Relaxed point defects in La2NiGa (P21/m)

Each is one defect in a periodic cell, named by the atoms that it adds and removes. Nearby atoms may have rearranged, and its site needn't be the most stable one. Unless it was free, the lattice is the bulk crystal's, which may come from another functional.

One interstitial C atom (CGa16La32Ni16), relaxed in r2SCAN with the lattice free:
65
Lattice="-9.4841 0 -8.582 10.6201 -9.0003 0.2011 -10.6202 -9.0002 -0.2009" pbc="T T T"
La -13.503 -10.109 -7.816
La -13.515 -5.609 -7.845
La -8.199 -14.616 -7.71
La -8.199 -10.127 -7.71
La -8.217 -5.613 -7.748
La -8.217 -1.13 -7.748
La -2.895 -10.134 -7.644
La -2.882 -5.634 -7.615
Ni -10.673 -14.66 -6.99
Ni -15.987 -10.129 -7.004
Ni -10.673 -10.083 -6.99
Ni -10.689 -5.617 -7.038
Ni -5.375 -14.627 -6.825
Ni -5.375 -10.116 -6.825
Ni -0.069 -10.126 -6.836
Ni -5.367 -5.614 -6.803
Ga -11.44 -7.834 -6.479
Ga -11.381 -12.372 -6.361
Ga -0.762 -12.372 -6.41
Ga -6.123 -16.877 -6.321
Ga -6.082 -12.372 -6.322
Ga -6.123 -7.866 -6.321
Ga -0.82 -7.909 -6.278
Ga -6.077 -3.371 -6.302
La -14.156 -7.817 -4.87
La -8.872 -7.855 -4.779
La -8.86 -3.371 -4.818
La -3.474 -12.372 -4.717
La -3.536 -7.925 -4.669
La -8.819 -12.372 -4.638
La 1.748 -7.888 -4.578
La -3.402 -3.371 -4.521
La -11.194 -10.004 -4.096
C -1.012 -3.371 -4.035
La -5.938 -14.64 -3.914
La -0.647 -14.547 -3.87
La -0.647 -10.196 -3.87
La -5.938 -10.103 -3.914
La -0.574 -5.738 -3.895
La -5.994 -5.63 -3.931
La 4.626 -10.113 -3.73
Ga -8.631 -10.09 -2.359
Ga -8.711 -5.608 -2.37
Ga -3.345 -14.606 -2.268
Ga -3.345 -10.137 -2.268
Ga -3.409 -5.67 -2.274
Ga -3.409 -1.072 -2.274
Ga 1.909 -10.135 -2.168
Ga 1.989 -5.652 -2.158
Ni -9.386 -7.862 -1.848
Ni -4.128 -7.908 -1.764
Ni -4.159 -3.371 -1.765
Ni -4.045 -12.372 -1.745
Ni 1.166 -12.372 -1.691
Ni 1.235 -7.881 -1.647
Ni 6.492 -7.835 -1.563
Ni 1.48 -3.371 -1.509
La -1.213 -3.371 -1.178
La -6.573 -7.851 -0.962
La -1.266 -16.858 -0.905
La -6.501 -12.371 -0.937
La -1.266 -7.885 -0.905
La -1.277 -12.372 -0.796
La 4.02 -12.372 -0.782
La 4.047 -7.892 -0.761
